Relaxed point defects in HoVO4 (I41/amd)

Each is one defect in a periodic cell, named by the atoms that it adds and removes. Nearby atoms may have rearranged, and its site needn't be the most stable one. Unless it was free, the lattice is the bulk crystal's, which may come from another functional.

F in place of one O atom (FHo8O31V8, atomic moments summing to 0.9 μB), loosely relaxed in r2SCAN:
48
Lattice="0 7.088 -6.2501 7.088 0 -6.2501 -7.088 0 -6.2501" pbc="T T T"
O -1.312 5.362 -15.98
O 1.309 5.359 -15.98
V -0.001 5.348 -14.876
O -3.551 6.622 -14.376
O 3.548 6.622 -14.377
O -0.002 4.015 -13.807
O 0 6.635 -13.756
Ho 0 1.817 -13.37
V -3.54 5.308 -13.282
V 3.541 5.309 -13.281
O -4.864 5.302 -12.192
O -2.228 5.324 -12.181
O 2.228 5.325 -12.183
O 4.863 5.303 -12.191
Ho 0 5.3 -11.742
O 0.015 3.092 -11.37
F -0.01 0.42 -11.31
O -3.512 3.084 -10.615
O 3.512 3.084 -10.618
Ho -3.542 5.31 -10.157
Ho 3.54 5.31 -10.157
V -0.003 1.896 -10.118
O -1.315 5.316 -9.694
O 1.313 5.314 -9.692
O -1.317 1.771 -8.964
O 1.318 1.799 -8.961
Ho -3.512 1.762 -8.578
Ho 3.507 1.764 -8.58
V -0.002 5.341 -8.596
O -3.566 3.994 -8.127
O 3.572 3.994 -8.126
O -0.004 4.018 -7.505
O -0.002 6.645 -7.483
Ho 0.001 1.766 -7.033
O -4.89 1.742 -6.564
O 4.891 1.743 -6.56
O -2.247 1.76 -6.523
O 2.247 1.763 -6.522
V -3.579 1.761 -5.456
V 3.578 1.761 -5.455
Ho -0.001 5.25 -5.496
O 0.003 0.434 -5.004
O -0.002 3.08 -5.022
O -3.583 0.448 -4.355
O 3.58 0.448 -4.355
V -0.001 1.757 -3.928
O -1.322 1.769 -2.838
O 1.321 1.768 -2.838
